Relaxed structures: Fm-3m BaTe(100) on I4/mmm SrO2(001)

5 cells of BaTe(100) on 10 of SrO2(001), with [031] along [130]; the film is strained by +0.6% and +0.6% in the plane and +0.1% along its normal. The learned potential PET-MAD placed the film on the substrate, for up to three pairs of terminations. DFT then relaxed up to 6 Å on each side of the interface, with the rest of the substrate held and the rest of the film rigid, and the same atoms of each slab alone.

The interface (30 Ba, 120 O, 60 Sr and 30 Te atoms), relaxed in r2SCAN+rVV10:
240
Lattice="3.5317 10.595 0 -10.595 3.5317 0 0 0 51.84" pbc="T T F"
O -7.067 3.525 6.689
O -3.535 3.525 6.689
O -0.004 3.525 6.689
O -7.067 7.056 6.689
O -3.535 7.056 6.689
O -0.004 7.056 6.689
O -7.067 10.588 6.689
O -3.535 10.588 6.689
O -0.004 10.588 6.689
O 3.528 10.588 6.689
Sr -1.77 1.759 7.487
Sr -8.833 5.291 7.487
Sr -5.301 5.291 7.487
Sr -1.77 5.291 7.487
Sr 1.762 5.291 7.487
Sr -5.301 8.822 7.487
Sr -1.77 8.822 7.487
Sr 1.762 8.822 7.487
Sr -5.301 12.354 7.487
Sr -1.77 12.354 7.487
O -7.066 3.525 8.197
O -3.535 3.525 8.197
O -0.003 3.525 8.197
O -7.066 7.057 8.197
O -3.535 7.057 8.197
O -0.003 7.057 8.197
O -7.066 10.588 8.197
O -3.535 10.588 8.197
O -0.003 10.588 8.197
O 3.528 10.588 8.197
O -5.307 1.771 10.041
O -1.775 1.771 10.041
O -8.839 5.303 10.041
O -5.307 5.303 10.041
O -1.775 5.303 10.041
O 1.756 5.303 10.041
O -5.307 8.835 10.041
O -1.775 8.834 10.041
O 1.756 8.834 10.041
O -5.307 12.366 10.041
Sr -0.005 0 10.792
Sr -7.068 3.532 10.792
Sr -3.536 3.532 10.792
Sr -0.005 3.532 10.792
Sr -7.068 7.064 10.792
Sr -3.536 7.064 10.792
Sr -0.005 7.064 10.792
Sr -7.068 10.595 10.792
Sr -3.536 10.595 10.792
Sr -0.005 10.595 10.792
O -5.297 1.766 11.532
O -1.766 1.766 11.532
O -8.829 5.298 11.532
O -5.298 5.298 11.532
O -1.766 5.298 11.532
O 1.766 5.297 11.532
O -5.298 8.829 11.532
O -1.766 8.829 11.532
O 1.766 8.829 11.532
O -5.298 12.361 11.532
O 0 0 13.354
O -7.063 3.532 13.354
O -3.532 3.532 13.354
O 0 3.532 13.354
O -7.063 7.063 13.354
O -3.532 7.063 13.354
O 0 7.063 13.354
O -7.063 10.595 13.354
O -3.532 10.595 13.354
O 0 10.595 13.354
Sr -5.297 1.766 14.103
Sr -1.766 1.766 14.103
Sr -8.829 5.298 14.103
Sr -5.298 5.298 14.103
Sr -1.766 5.298 14.103
Sr 1.766 5.297 14.103
Sr -5.298 8.829 14.103
Sr -1.766 8.829 14.103
Sr 1.766 8.829 14.103
Sr -5.298 12.361 14.103
O 0 0 14.852
O -7.063 3.532 14.852
O -3.532 3.532 14.852
O 0 3.532 14.852
O -7.063 7.063 14.852
O -3.532 7.063 14.852
O 0 7.063 14.852
O -7.063 10.595 14.852
O -3.532 10.595 14.852
O 0 10.595 14.852
O -5.297 1.766 16.674
O -1.766 1.766 16.674
O -8.829 5.298 16.674
O -5.298 5.298 16.674
O -1.766 5.298 16.674
O 1.766 5.297 16.674
O -5.298 8.829 16.674
O -1.766 8.829 16.674
O 1.766 8.829 16.674
O -5.298 12.361 16.674
Sr 0 0 17.423
Sr -7.063 3.532 17.423
Sr -3.532 3.532 17.423
Sr 0 3.532 17.423
Sr -7.063 7.063 17.423
Sr -3.532 7.063 17.423
Sr 0 7.063 17.423
Sr -7.063 10.595 17.423
Sr -3.532 10.595 17.423
Sr 0 10.595 17.423
O -5.297 1.766 18.172
O -1.766 1.766 18.172
O -8.829 5.298 18.172
O -5.298 5.298 18.172
O -1.766 5.298 18.172
O 1.766 5.297 18.172
O -5.298 8.829 18.172
O -1.766 8.829 18.172
O 1.766 8.829 18.172
O -5.298 12.361 18.172
O 0 0 19.994
O -7.063 3.532 19.994
O -3.532 3.532 19.994
O 0 3.532 19.994
O -7.063 7.063 19.994
O -3.532 7.063 19.994
O 0 7.063 19.994
O -7.063 10.595 19.994
O -3.532 10.595 19.994
O 0 10.595 19.994
Sr -1.772 1.774 20.708
Sr -8.813 5.303 20.718
Sr 1.756 8.819 20.721
Sr -5.288 12.343 20.729
Sr -5.283 5.306 20.752
Sr -1.771 5.314 20.75
Sr -8.823 8.829 20.752
Sr -5.289 8.814 20.756
Sr -1.782 8.823 20.752
Sr -1.768 12.357 20.752
O -7.024 3.537 21.476
O -3.531 3.571 21.488
O -0.004 3.573 21.472
O -7.021 7.061 21.492
O -3.529 7.064 21.501
O -0.034 7.065 21.49
O -7.047 10.556 21.48
O -3.533 10.558 21.493
O -0.04 10.579 21.476
O -7.051 14.114 21.454
O -1.725 1.791 23.173
O -8.807 5.252 23.202
O 1.734 8.87 23.209
O -5.344 12.332 23.239
O -5.298 1.777 23.306
O -8.821 8.818 23.307
O -5.253 5.304 23.533
O -1.752 5.341 23.508
O -5.285 8.785 23.574
O -1.813 8.834 23.554
Sr -0.01 0.002 23.807
Sr 0.047 3.491 23.928
Sr -7.098 3.487 23.966
Sr -7.117 10.624 24.005
Sr 0.037 10.654 23.963
Sr -3.474 3.482 24.098
Sr 0.056 7.106 24.131
Sr -7.118 7.007 24.178
Sr -3.572 10.655 24.211
Sr -3.516 7.049 24.441
O -1.701 1.746 24.686
O -8.863 5.229 24.715
O 1.792 8.896 24.72
O -5.367 12.4 24.749
O -5.286 1.78 24.811
O 1.752 5.285 24.812
O -5.321 5.128 25.024
O -1.609 5.233 25.001
O -1.678 8.98 25.043
O -5.45 8.868 25.064
Te -2.719 2.005 27.638
Ba -5.502 4.187 27.647
Ba -0.617 4.85 27.64
Te -8.328 6.298 27.65
Te 1.568 7.625 27.638
Ba -6.154 9.078 27.683
Ba -1.275 9.721 27.665
Te -4.047 11.899 27.654
Ba -6.904 14.014 27.702
Te -3.394 6.959 27.805
Ba -2.688 2.014 31.134
Te -5.507 4.135 31.146
Te -0.562 4.829 31.138
Ba -8.32 6.264 31.14
Ba 1.561 7.645 31.139
Ba -4.067 11.895 31.146
Te -6.908 14.017 31.122
Ba -3.381 6.952 31.206
Te -6.198 9.083 31.165
Te -1.252 9.771 31.154
Te -2.671 2.008 34.655
Ba -5.496 4.127 34.655
Ba -0.552 4.833 34.655
Te -8.321 6.246 34.655
Te -3.377 6.952 34.655
Te 1.567 7.659 34.655
Ba -6.202 9.071 34.655
Ba -1.258 9.778 34.655
Te -4.083 11.897 34.655
Ba -6.909 14.016 34.655
Ba -2.671 2.008 38.17
Te -5.496 4.127 38.17
Te -0.552 4.833 38.17
Ba -8.321 6.246 38.17
Ba -3.377 6.952 38.17
Ba 1.567 7.659 38.17
Te -6.202 9.071 38.17
Te -1.258 9.778 38.17
Ba -4.083 11.897 38.17
Te -6.909 14.016 38.17
Te -2.669 2.011 41.666
Ba -5.491 4.13 41.687
Ba -0.547 4.837 41.687
Te -8.32 6.249 41.666
Te -3.376 6.955 41.666
Te 1.569 7.662 41.666
Ba -6.197 9.075 41.687
Ba -1.253 9.781 41.687
Te -4.082 11.9 41.666
Ba -6.904 14.019 41.687
Ba -2.667 2.006 45.081
Ba -8.318 6.244 45.081
Ba -3.374 6.951 45.081
Ba 1.571 7.657 45.081
Ba -4.08 11.895 45.081
Te -5.495 4.127 45.16
Te -0.55 4.833 45.16
Te -6.201 9.071 45.16
Te -1.257 9.778 45.16
Te -6.907 14.016 45.16

The strained slab of Fm-3m BaTe(100) alone (30 Ba and 30 Te atoms), relaxed in r2SCAN+rVV10:
60
Lattice="3.5317 10.595 0 -10.595 3.5317 0 0 0 30.72" pbc="T T F"
Te -2.66 2 6.611
Te -8.311 6.238 6.611
Te -3.366 6.945 6.61
Te 1.578 7.651 6.611
Te -4.073 11.889 6.611
Ba -5.483 4.119 6.69
Ba -0.54 4.822 6.69
Ba -6.19 9.062 6.69
Ba -1.246 9.767 6.689
Ba -6.895 14.004 6.69
Ba -2.659 2.002 10.086
Te -5.486 4.122 10.107
Te -0.542 4.828 10.107
Ba -8.308 6.239 10.086
Ba -3.364 6.946 10.089
Ba 1.578 7.652 10.086
Te -6.192 9.066 10.107
Te -1.249 9.772 10.107
Ba -4.072 11.89 10.087
Te -6.899 14.01 10.108
Te -2.661 2 13.605
Ba -5.487 4.119 13.605
Ba -0.542 4.826 13.605
Te -8.312 6.238 13.605
Te -3.368 6.945 13.605
Te 1.577 7.651 13.605
Ba -6.193 9.064 13.605
Ba -1.249 9.77 13.605
Te -4.074 11.889 13.605
Ba -6.899 14.008 13.605
Ba -2.661 2 17.119
Te -5.487 4.119 17.119
Te -0.542 4.826 17.119
Ba -8.312 6.238 17.119
Ba -3.368 6.945 17.119
Ba 1.577 7.651 17.119
Te -6.193 9.064 17.119
Te -1.249 9.77 17.119
Ba -4.074 11.889 17.119
Te -6.899 14.008 17.119
Te -2.66 2.003 20.616
Ba -5.481 4.123 20.636
Ba -0.537 4.829 20.636
Te -8.311 6.241 20.616
Te -3.366 6.948 20.616
Te 1.578 7.654 20.616
Ba -6.188 9.067 20.636
Ba -1.243 9.773 20.636
Te -4.073 11.892 20.616
Ba -6.894 14.011 20.636
Ba -2.658 1.999 24.031
Ba -8.309 6.237 24.031
Ba -3.364 6.943 24.031
Ba 1.58 7.649 24.031
Ba -4.071 11.887 24.031
Te -5.485 4.119 24.11
Te -0.541 4.826 24.11
Te -6.192 9.064 24.11
Te -1.247 9.77 24.11
Te -6.898 14.008 24.11
